Relaxed structures from a DFT study of a regular O atom near the interface of amorphous Al2O3 on ZnO(11-20)

They can include metastable forms and reference structures, such as a clean host or a free molecule. Learned potentials proposed many of the starting structures, and made any amorphous part.

A reaction's end (Al50HO139Zn64, charge +1), relaxed in r2SCAN:
254
Lattice="11.2082 0 0 0 10.4233 0 0 0 24.4161" pbc="T T T"
H 6.286 1.646 0.257
O 3.916 7.183 0.515
O 7.525 10.082 0.549
O 9.69 1.78 0.633
Zn 7.962 2.943 0.588
Zn 3.807 5.198 0.635
Zn 9.532 10.211 0.594
Zn 1.809 2.649 0.793
O 1.849 4.653 0.755
O 7.614 4.806 0.77
O 9.495 7.384 0.841
Zn 7.624 7.892 0.799
Zn 1.971 7.951 0.773
O 1.961 9.851 0.793
Zn 3.704 0.095 0.92
O 3.744 2.12 0.853
Zn 9.399 5.396 1.006
O 6.744 2.114 2.059
Zn 6.741 0.111 2.304
Zn 10.408 2.554 2.334
O 4.735 4.684 2.285
Zn 6.617 5.298 2.314
Zn 4.801 7.858 2.253
O 10.368 9.83 2.345
O 4.87 9.854 2.309
Zn 1.032 0 2.37
O 1.066 1.988 2.418
Zn 4.874 2.73 2.396
O 10.428 4.548 2.406
O 1.123 7.219 2.435
O 6.665 7.284 2.369
Zn 1.055 5.268 2.495
Zn 10.491 7.881 2.466
O 3.938 1.993 3.934
O 9.458 1.994 3.94
Zn 7.601 2.639 3.855
O 7.577 4.603 3.915
O 3.913 7.238 3.898
O 7.612 9.836 3.895
Zn 3.907 0.008 3.962
Zn 9.484 0.016 3.991
Zn 2.057 2.598 4.013
O 2.038 4.575 4.013
Zn 9.451 5.194 4.029
Zn 3.878 5.265 3.972
O 9.482 7.176 3.995
Zn 7.625 7.85 3.989
Zn 2.049 7.862 4.044
O 2.034 9.832 3.982
O 6.713 1.973 5.484
O 4.845 9.784 5.547
O 1.099 1.965 5.601
Zn 4.849 2.609 5.58
Zn 10.435 2.581 5.571
O 4.824 4.586 5.552
O 10.434 4.557 5.595
Zn 1.089 5.191 5.64
Zn 6.694 5.208 5.567
O 1.103 7.17 5.621
O 6.706 7.184 5.589
Zn 4.841 7.81 5.561
Zn 10.439 7.792 5.616
O 10.432 9.773 5.576
Zn 1.089 10.41 5.611
Zn 6.706 10.416 5.562
Zn 7.662 2.552 7.133
O 7.649 4.529 7.136
O 7.654 9.748 7.14
O 3.919 1.941 7.164
O 9.527 1.919 7.184
Zn 2.048 2.564 7.232
O 2.04 4.541 7.224
Zn 3.899 5.179 7.198
Zn 9.516 5.151 7.247
O 9.513 7.13 7.213
O 3.914 7.155 7.168
Zn 7.65 7.774 7.222
O 2.04 9.753 7.195
Zn 3.905 10.385 7.175
Zn 9.521 10.363 7.241
Zn 2.044 7.777 7.252
O 6.753 1.897 8.754
Zn 4.892 2.546 8.774
Zn 10.475 2.505 8.814
O 4.849 4.524 8.791
O 10.461 4.483 8.831
Zn 6.718 5.142 8.758
O 6.729 7.118 8.844
Zn 10.472 7.736 8.822
Zn 4.861 7.759 8.796
O 4.865 9.731 8.752
O 10.46 9.711 8.84
Zn 6.739 10.339 8.793
Zn 1.107 10.364 8.83
O 1.148 1.92 8.857
Zn 1.115 5.121 8.872
O 1.132 7.105 8.865
O 7.678 4.462 10.305
O 7.704 9.658 10.344
O 9.587 1.804 10.43
O 3.988 1.915 10.381
Zn 7.73 2.484 10.355
Zn 3.918 5.117 10.421
O 9.559 7.045 10.412
O 3.955 7.097 10.408
O 2.051 9.69 10.391
Zn 3.9 10.355 10.354
Zn 2.118 2.525 10.48
O 2.048 4.514 10.481
Zn 9.55 5.053 10.497
Zn 2.087 7.726 10.467
Zn 7.696 7.692 10.461
Zn 9.579 10.232 10.553
O 4.932 9.713 11.897
O 6.799 1.806 12.016
Zn 10.638 2.343 12.002
Zn 6.819 5.061 11.983
Zn 4.878 7.724 12.042
O 1.312 1.765 12.13
Zn 4.896 2.468 12.052
O 10.533 4.32 12.072
O 4.918 4.489 12.053
Zn 10.47 7.585 12.074
Zn 1.206 10.216 12.138
Zn 6.82 10.2 12.05
Zn 1.161 5.069 12.22
O 6.73 7.044 12.214
O 1.225 7.129 12.231
O 10.535 9.571 12.194
O 8.016 4.103 13.115
O 9.22 6.482 13.182
O 8.086 9.235 13.158
O 2.674 9.386 13.194
O 9.31 1.511 13.408
O 3.742 1.585 13.363
Al 7.761 2.42 13.407
O 2.488 4.148 13.358
O 3.769 6.757 13.387
Al 4.162 10.299 13.486
Al 9.662 4.801 13.64
Al 4.025 4.999 13.557
Al 7.854 7.538 13.558
Al 2.304 7.733 13.574
Al 2.187 2.384 13.73
Al 9.601 9.922 13.887
O 0.21 5.52 14.348
O 0.579 2.859 14.351
O 5.546 9.951 14.437
O 11.105 0.248 14.6
Al 10.399 1.935 14.838
O 6.796 1.982 14.808
O 4.92 4.203 14.836
O 9.953 8.318 14.815
O 9.519 3.693 15.08
Al 11.156 7.05 15.146
O 1.377 8.098 15.086
Al 1.27 4.322 15.31
O 7.52 7.324 15.314
Al 6.792 0.247 15.363
O 8.553 10.354 15.504
O 2.44 0.341 15.722
O 2.723 5.532 15.698
Al 0.996 9.839 15.699
O 2.515 2.972 15.773
Al 6.163 3.214 15.93
Al 3.781 4.144 16.238
O 6.864 4.855 16.237
O 4.965 7.7 16.31
Al 8.978 7.805 16.252
Al 6.304 6.527 16.4
O 10.126 1.805 16.601
O 10.296 6.645 16.633
Al 3.166 1.501 16.845
Al 9.948 3.56 16.79
O 4.659 2.68 16.926
O 0.351 4.341 16.896
Al 3.426 6.733 16.959
O 6.332 0.065 17.051
Al 9.443 0.176 17.074
O 11.087 9.724 17.197
O 7.276 2.754 17.35
O 4.529 5.363 17.46
Al 5.016 9.121 17.596
O 1.713 6.808 17.721
O 8.708 8.783 17.676
O 3.947 0.075 17.859
Al 7.411 4.588 17.905
Al 0.168 5.902 17.977
O 7.184 6.574 17.99
Al 7.007 1.261 18.207
O 9.18 4.438 18.16
O 2.134 1.598 18.419
O 3.86 7.9 18.387
O 8.656 0.736 18.609
Al 11.086 9.032 18.847
O 2.75 4.153 18.864
Al 7.577 8.076 18.854
Al 4.479 4.481 19.019
Al 1.302 3.047 19.078
O 10.672 7.307 19.124
Al 2.346 7.659 19.129
O 6.133 9.09 19.129
Al 2.816 0.141 19.176
O 6.246 4.185 19.23
O 10.843 2.395 19.346
O 1.615 9.248 19.305
O 0.378 4.764 19.428
Al 9.957 3.957 19.752
O 6.276 1.475 19.914
Al 9.665 1.268 20.059
O 10.366 9.956 20.185
O 8.636 2.782 20.334
Al 5.707 10.248 20.412
Al 6.959 3.143 20.494
O 2.168 6.65 20.476
O 8.132 7.711 20.49
Al 2.274 4.808 20.644
Al 9.788 6.954 20.63
O 3.906 10.3 20.647
O 4.157 4.712 20.774
O 1.733 3.035 20.866
O 9.464 5.229 20.935
O 6.857 4.358 21.821
O 11.006 7.646 21.766
O 6.612 9.644 21.829
Al 10.862 9.94 21.937
O 1.37 0.147 22.015
O 10.141 1.196 21.966
Al 5.261 5.077 22.073
O 5.434 6.836 22.113
Al 1.582 7.103 22.116
Al 7.085 7.755 22.08
Al 1.613 1.952 22.183
Al 3.121 10.094 22.309
O 1.79 5.282 22.355
Al 8.636 4.952 22.532
O 2.915 8.263 22.515
O 3.281 1.572 22.695
O 8.457 6.8 22.803
O 8.778 3.316 23.185
Al 10.126 2.266 23.37
Al 4.537 7.893 23.383
O 10.14 9.261 23.428
O 0.675 2.723 23.513
O 4.591 4.205 23.5
Al 10.216 7.407 23.537
O 10.293 5.35 23.624
O 4.491 9.783 23.563
Al 6.324 10.034 23.591
O 5.994 1.519 23.741
Al 4.417 2.464 23.667
Al 0.838 5.152 23.786
O 6.366 8.197 23.802
O 0.866 7.03 23.907

A reaction's end (Al50HO139Zn64, charge +1), relaxed in r2SCAN:
254
Lattice="11.2082 0 0 0 10.4233 0 0 0 24.4161" pbc="T T T"
O 3.956 7.186 0.518
O 9.789 1.756 0.563
O 7.524 10.101 0.598
Zn 9.535 10.273 0.604
Zn 3.815 5.199 0.656
Zn 1.786 2.613 0.771
O 7.524 4.397 0.792
O 1.873 4.644 0.784
Zn 2.018 7.955 0.822
Zn 7.641 7.986 0.825
O 1.969 9.848 0.82
Zn 3.725 0.064 0.936
O 3.733 2.077 0.852
O 9.458 7.28 0.852
Zn 9.234 5.24 0.962
H 7.077 2.549 1.725
Zn 6.711 0.06 2.323
Zn 10.311 2.548 2.253
O 4.712 4.673 2.313
Zn 6.616 5.212 2.283
O 6.689 7.202 2.338
Zn 4.825 7.816 2.275
O 10.347 9.788 2.35
Zn 0.996 0.013 2.365
O 1.016 2 2.408
O 6.6 2.081 2.437
Zn 4.689 2.731 2.445
O 10.37 4.548 2.372
O 1.111 7.19 2.432
O 4.856 9.811 2.351
Zn 1.001 5.237 2.496
Zn 10.469 7.838 2.451
O 9.459 1.975 3.938
O 7.57 4.618 3.935
O 3.896 7.226 3.906
O 7.593 9.799 3.917
O 3.856 1.96 3.996
Zn 1.976 2.583 4.018
O 2.002 4.564 4.016
Zn 9.453 5.193 4.021
Zn 3.839 5.258 3.995
O 9.475 7.166 4.005
Zn 2.022 7.847 4.041
Zn 7.612 7.809 3.983
O 1.992 9.813 3.982
Zn 3.864 10.399 3.982
Zn 9.466 10.415 3.986
Zn 7.649 2.673 4.084
O 1.072 1.944 5.627
O 6.671 1.943 5.589
Zn 4.81 2.591 5.607
Zn 10.421 2.564 5.577
O 10.414 4.54 5.593
O 4.803 4.568 5.559
Zn 1.066 5.182 5.649
Zn 6.664 5.213 5.581
O 1.086 7.159 5.625
O 6.684 7.182 5.594
Zn 4.817 7.801 5.571
Zn 10.424 7.788 5.62
O 4.819 9.771 5.563
O 10.406 9.765 5.585
Zn 1.065 10.392 5.617
Zn 6.685 10.384 5.58
O 7.629 4.522 7.142
O 3.891 1.929 7.196
O 9.506 1.913 7.194
Zn 7.645 2.547 7.204
Zn 2.026 2.555 7.245
O 2.021 4.53 7.229
Zn 9.498 5.141 7.244
Zn 3.88 5.165 7.208
O 3.896 7.139 7.176
O 9.497 7.118 7.214
Zn 7.637 7.763 7.227
O 2.019 9.739 7.201
O 7.637 9.734 7.161
Zn 3.882 10.376 7.189
Zn 9.499 10.357 7.247
Zn 2.027 7.765 7.254
O 6.73 1.882 8.801
Zn 4.875 2.538 8.791
Zn 10.461 2.498 8.818
O 4.835 4.516 8.798
O 10.446 4.475 8.828
Zn 6.701 5.139 8.765
O 6.713 7.112 8.849
Zn 10.457 7.729 8.82
Zn 4.846 7.75 8.798
O 4.848 9.72 8.759
O 10.443 9.703 8.843
Zn 6.719 10.326 8.809
Zn 1.089 10.356 8.832
O 1.13 1.911 8.87
Zn 1.098 5.113 8.877
O 1.115 7.095 8.867
O 7.665 4.459 10.307
O 9.576 1.798 10.435
O 3.973 1.908 10.396
Zn 7.722 2.482 10.38
Zn 3.905 5.112 10.428
O 9.546 7.038 10.41
O 3.942 7.09 10.411
O 7.692 9.649 10.356
O 2.037 9.683 10.389
Zn 3.884 10.35 10.358
Zn 2.107 2.519 10.485
O 2.036 4.508 10.483
Zn 9.537 5.048 10.492
Zn 2.076 7.721 10.461
Zn 7.683 7.686 10.464
Zn 9.563 10.227 10.553
O 4.92 9.706 11.894
O 6.789 1.8 12.028
Zn 10.637 2.34 11.997
Zn 6.803 5.058 11.984
Zn 4.87 7.72 12.039
O 1.307 1.758 12.134
Zn 4.89 2.467 12.057
O 10.525 4.316 12.063
O 4.905 4.486 12.058
Zn 10.462 7.58 12.064
Zn 1.193 10.212 12.134
Zn 6.806 10.194 12.059
Zn 1.154 5.065 12.218
O 6.721 7.039 12.217
O 1.216 7.125 12.223
O 10.524 9.563 12.19
O 8.008 4.101 13.106
O 9.215 6.481 13.18
O 8.076 9.232 13.164
O 2.664 9.384 13.185
O 9.307 1.508 13.399
O 3.74 1.582 13.365
Al 7.759 2.419 13.408
O 2.479 4.145 13.365
O 3.761 6.755 13.383
Al 4.152 10.294 13.483
Al 9.655 4.799 13.626
Al 4.016 4.999 13.566
Al 7.846 7.533 13.559
Al 2.297 7.731 13.56
Al 2.186 2.374 13.737
Al 9.598 9.916 13.879
O 0.574 2.857 14.344
O 0.212 5.519 14.332
O 5.546 9.946 14.42
O 11.107 0.246 14.583
Al 10.397 1.931 14.824
O 6.802 1.975 14.81
O 4.927 4.202 14.835
O 9.949 8.317 14.811
O 9.514 3.692 15.061
Al 11.152 7.048 15.128
O 1.373 8.094 15.073
Al 6.799 0.234 15.342
Al 1.281 4.322 15.284
O 7.519 7.31 15.315
O 8.562 10.358 15.493
O 2.45 0.337 15.693
O 2.736 5.524 15.683
Al 1.004 9.838 15.675
O 2.519 2.962 15.755
Al 6.166 3.207 15.927
Al 3.783 4.132 16.238
O 6.879 4.84 16.236
Al 8.978 7.793 16.246
O 4.972 7.695 16.291
Al 6.301 6.506 16.402
O 10.131 1.813 16.589
O 10.302 6.638 16.62
Al 3.178 1.49 16.822
Al 9.958 3.57 16.762
O 4.663 2.665 16.905
O 0.361 4.345 16.873
Al 3.44 6.733 16.935
O 6.344 0.034 17.027
Al 9.456 0.179 17.056
O 11.098 9.739 17.174
O 7.268 2.744 17.359
O 4.554 5.368 17.437
Al 5.028 9.109 17.578
O 1.731 6.814 17.688
O 8.714 8.774 17.667
O 3.959 0.065 17.832
Al 7.412 4.573 17.908
Al 0.192 5.908 17.947
O 7.19 6.562 17.992
O 9.191 4.442 18.133
Al 7.02 1.226 18.175
O 2.147 1.589 18.396
O 3.875 7.889 18.373
O 8.674 0.727 18.594
O 2.759 4.148 18.801
Al 7.583 8.069 18.846
Al 11.117 9.071 18.825
Al 1.323 3.035 19.05
Al 4.474 4.517 19.011
O 10.723 7.343 19.089
Al 2.349 7.676 19.096
O 6.136 9.069 19.114
Al 2.846 0.148 19.163
O 6.239 4.199 19.243
O 10.854 2.397 19.339
O 1.638 9.27 19.274
O 0.41 4.764 19.403
Al 9.966 3.955 19.707
O 6.273 1.424 19.85
Al 9.666 1.273 20.054
O 10.379 9.956 20.177
O 8.619 2.803 20.281
Al 6.908 3.051 20.442
O 2.128 6.687 20.448
Al 5.717 10.222 20.403
O 8.16 7.732 20.487
Al 2.22 4.842 20.593
Al 9.841 7.052 20.586
O 3.92 10.301 20.634
O 4.089 4.798 20.735
O 1.753 3.045 20.835
O 9.545 5.306 20.85
O 11.037 7.701 21.776
O 6.628 9.645 21.816
O 6.579 3.98 21.898
Al 10.87 9.937 21.942
O 1.378 0.145 22.004
O 10.12 1.186 21.956
Al 5.163 5.017 22.077
Al 1.624 7.145 22.106
Al 7.122 7.763 22.102
Al 1.639 1.96 22.156
O 5.509 6.759 22.173
O 1.8 5.318 22.331
Al 3.148 10.108 22.309
Al 9.073 5.104 22.517
O 2.989 8.268 22.496
O 3.279 1.556 22.689
O 8.537 6.805 22.795
O 8.953 3.444 22.97
Al 10.165 2.27 23.362
Al 4.605 7.911 23.397
O 0.712 2.75 23.47
O 4.524 4.173 23.539
O 10.155 9.275 23.461
O 6.053 1.597 23.582
Al 10.278 7.461 23.601
O 4.521 9.812 23.584
Al 6.349 10.175 23.582
Al 4.461 2.389 23.667
Zn 7.19 3.191 23.725
O 10.403 5.398 23.682
Al 0.94 5.197 23.812
O 6.421 8.252 23.783
O 0.931 7.078 23.908

A reaction's end (Al50HO139Zn64, charge +1), relaxed in r2SCAN:
254
Lattice="11.2082 0 0 0 10.4233 0 0 0 24.4161" pbc="T T T"
O 7.513 0.112 0.383
O 3.96 7.184 0.526
Zn 3.873 5.191 0.639
Zn 7.563 7.131 0.567
Zn 9.465 10.408 0.56
O 9.772 1.984 0.661
Zn 7.838 2.852 0.688
Zn 1.963 7.866 0.712
O 3.924 2.055 0.779
Zn 1.986 2.612 0.829
O 1.948 4.632 0.789
O 7.662 4.905 0.773
O 9.552 7.25 0.761
O 2.011 9.783 0.757
Zn 3.748 0.051 0.915
Zn 9.551 5.246 0.965
Zn 6.78 0.14 2.193
O 6.812 2.181 2.218
O 10.361 9.846 2.246
O 4.773 4.646 2.29
O 6.694 7.191 2.328
Zn 4.868 7.851 2.257
O 4.923 9.841 2.304
Zn 1.055 10.383 2.315
O 1.17 1.947 2.414
Zn 10.519 2.567 2.38
Zn 4.923 2.687 2.389
Zn 6.654 5.196 2.418
O 1.128 7.237 2.413
Zn 10.472 7.885 2.383
O 10.515 4.557 2.46
Zn 1.135 5.289 2.488
O 7.63 9.846 3.82
O 3.978 1.978 3.935
Zn 7.695 2.624 3.949
O 3.938 7.229 3.885
Zn 7.645 7.857 3.905
Zn 3.935 10.417 3.943
Zn 9.514 10.419 3.942
O 9.547 1.974 3.963
Zn 2.105 2.59 4.027
O 2.083 4.569 4.023
O 7.664 4.594 3.978
Zn 9.52 5.229 4.045
Zn 3.92 5.256 3.971
O 9.514 7.205 3.957
Zn 2.072 7.859 4.018
O 2.054 9.827 3.951
O 6.75 1.953 5.529
O 6.743 7.201 5.546
Zn 4.868 7.803 5.546
O 4.87 9.777 5.534
O 10.453 9.775 5.547
Zn 6.74 10.395 5.512
O 1.142 1.959 5.61
Zn 4.892 2.6 5.576
Zn 10.484 2.582 5.596
O 4.87 4.581 5.552
O 10.476 4.56 5.615
Zn 1.129 5.193 5.639
Zn 6.733 5.226 5.589
O 1.129 7.172 5.604
Zn 10.464 7.796 5.591
Zn 1.116 10.405 5.585
O 7.674 9.749 7.118
O 3.948 1.94 7.161
O 9.555 1.918 7.196
Zn 2.079 2.562 7.24
Zn 7.691 2.551 7.161
O 2.07 4.54 7.229
O 7.677 4.53 7.155
Zn 3.929 5.174 7.188
O 9.536 7.135 7.194
O 3.938 7.151 7.156
Zn 2.065 7.775 7.238
Zn 7.671 7.776 7.195
O 2.059 9.753 7.183
Zn 3.928 10.383 7.155
Zn 9.542 10.362 7.216
Zn 9.543 5.155 7.252
O 4.878 9.731 8.742
O 6.767 1.892 8.771
Zn 4.909 2.543 8.775
Zn 10.493 2.505 8.825
O 4.867 4.523 8.791
O 10.479 4.484 8.842
Zn 6.733 5.147 8.763
O 6.745 7.124 8.825
Zn 10.483 7.739 8.813
Zn 4.873 7.759 8.787
O 10.468 9.714 8.832
Zn 6.755 10.334 8.771
Zn 1.12 10.36 8.813
O 1.165 1.917 8.858
Zn 1.13 5.125 8.864
O 1.144 7.109 8.855
O 7.687 4.466 10.314
O 7.71 9.659 10.338
Zn 3.901 10.355 10.333
O 9.594 1.805 10.439
O 3.989 1.915 10.379
Zn 7.737 2.487 10.365
Zn 3.921 5.118 10.407
O 3.958 7.098 10.401
O 9.566 7.051 10.408
O 2.051 9.69 10.388
Zn 2.12 2.527 10.482
O 2.051 4.517 10.481
Zn 9.558 5.059 10.496
Zn 2.087 7.726 10.466
Zn 7.699 7.694 10.452
Zn 9.585 10.232 10.544
O 4.923 9.715 11.885
O 6.793 1.805 12.017
Zn 10.632 2.35 12.011
O 4.919 4.488 12.044
Zn 6.819 5.066 11.983
Zn 4.868 7.726 12.04
Zn 6.815 10.198 12.035
O 1.304 1.768 12.132
Zn 4.889 2.465 12.051
O 10.525 4.328 12.083
Zn 10.46 7.589 12.078
Zn 1.202 10.217 12.131
Zn 1.154 5.074 12.21
O 6.722 7.049 12.212
O 1.216 7.131 12.237
O 10.529 9.576 12.204
O 8.005 4.104 13.125
O 9.205 6.49 13.19
O 8.073 9.241 13.162
O 2.66 9.387 13.201
O 2.478 4.153 13.344
O 9.297 1.511 13.42
O 3.728 1.587 13.369
Al 7.747 2.419 13.411
O 3.756 6.759 13.389
Al 4.015 4.999 13.532
Al 4.152 10.299 13.469
Al 9.649 4.807 13.65
Al 7.836 7.544 13.565
Al 2.289 7.736 13.586
Al 2.173 2.397 13.724
Al 9.588 9.925 13.892
O 0.561 2.866 14.349
O 0.182 5.523 14.37
O 5.529 9.937 14.423
O 11.082 0.249 14.629
Al 10.384 1.942 14.844
O 6.767 1.977 14.803
O 4.887 4.204 14.827
O 9.931 8.324 14.832
O 9.503 3.7 15.093
O 1.355 8.102 15.101
Al 11.132 7.055 15.163
Al 1.232 4.325 15.333
O 7.491 7.33 15.325
Al 6.766 0.238 15.353
O 8.525 10.344 15.514
O 2.672 5.541 15.712
Al 0.967 9.839 15.734
O 2.412 0.333 15.768
O 2.486 2.976 15.777
Al 6.131 3.215 15.919
Al 3.749 4.158 16.224
O 6.823 4.86 16.227
O 4.927 7.713 16.322
Al 8.947 7.818 16.265
Al 6.263 6.534 16.406
O 10.1 1.808 16.603
O 10.265 6.655 16.652
Al 9.913 3.559 16.806
Al 3.14 1.509 16.864
O 4.628 2.701 16.932
O 0.319 4.337 16.928
O 6.295 0.056 17.037
Al 3.375 6.751 16.968
Al 9.42 0.182 17.07
O 11.047 9.733 17.245
O 7.257 2.749 17.331
O 4.493 5.385 17.443
Al 4.982 9.125 17.603
O 1.666 6.824 17.741
O 8.67 8.771 17.707
O 3.933 0.095 17.893
Al 7.366 4.589 17.892
Al 0.126 5.926 17.991
O 7.142 6.556 18.004
Al 6.972 1.251 18.179
O 9.133 4.454 18.164
O 2.105 1.609 18.436
O 3.799 7.922 18.391
O 8.629 0.742 18.596
O 2.692 4.183 18.84
Al 7.55 8.044 18.883
Al 11.023 9.078 18.921
Al 4.427 4.489 18.984
Al 1.261 3.068 19.057
Al 2.288 7.684 19.149
O 6.107 9.063 19.122
Al 2.787 0.15 19.199
O 6.18 4.158 19.184
O 10.626 7.342 19.167
O 10.788 2.441 19.285
O 1.56 9.277 19.339
O 0.318 4.811 19.456
Al 9.907 3.976 19.748
O 6.231 1.45 19.869
Al 9.623 1.333 20.017
O 8.566 2.784 20.32
O 10.32 10.059 20.277
Al 6.87 3.11 20.442
Al 5.679 10.226 20.402
O 2.116 6.68 20.505
O 8.118 7.65 20.528
Al 2.233 4.828 20.624
O 4.112 4.765 20.73
Al 9.77 6.882 20.66
O 3.881 10.265 20.659
O 1.685 3.054 20.843
O 9.393 5.167 20.987
O 6.764 4.385 21.728
O 10.947 7.512 21.828
O 6.631 9.592 21.773
O 1.371 0.176 22.024
O 10.299 1.511 22.027
Al 5.188 5.114 22.044
Al 10.839 10.224 22.006
Al 7.091 7.753 22.106
Al 1.589 1.986 22.184
O 5.432 6.861 22.179
Al 1.545 7.049 22.172
Al 3.106 10.109 22.332
O 1.835 5.251 22.361
Al 8.439 4.808 22.51
O 2.865 8.26 22.616
O 3.261 1.579 22.67
O 8.415 6.666 22.889
O 6.036 1.622 23.109
H 6.88 2.151 23.063
O 8.371 3.112 23.186
Al 10.127 2.674 23.444
Al 4.566 7.942 23.423
O 10.136 9.378 23.405
O 4.597 4.212 23.47
Al 10.251 7.573 23.54
O 4.546 9.823 23.53
Al 6.382 10.133 23.502
Al 4.488 2.45 23.55
O 0.852 2.813 23.584
O 10.313 4.598 23.626
Al 0.891 4.861 23.759
O 6.463 8.274 23.841
O 0.737 6.844 23.935
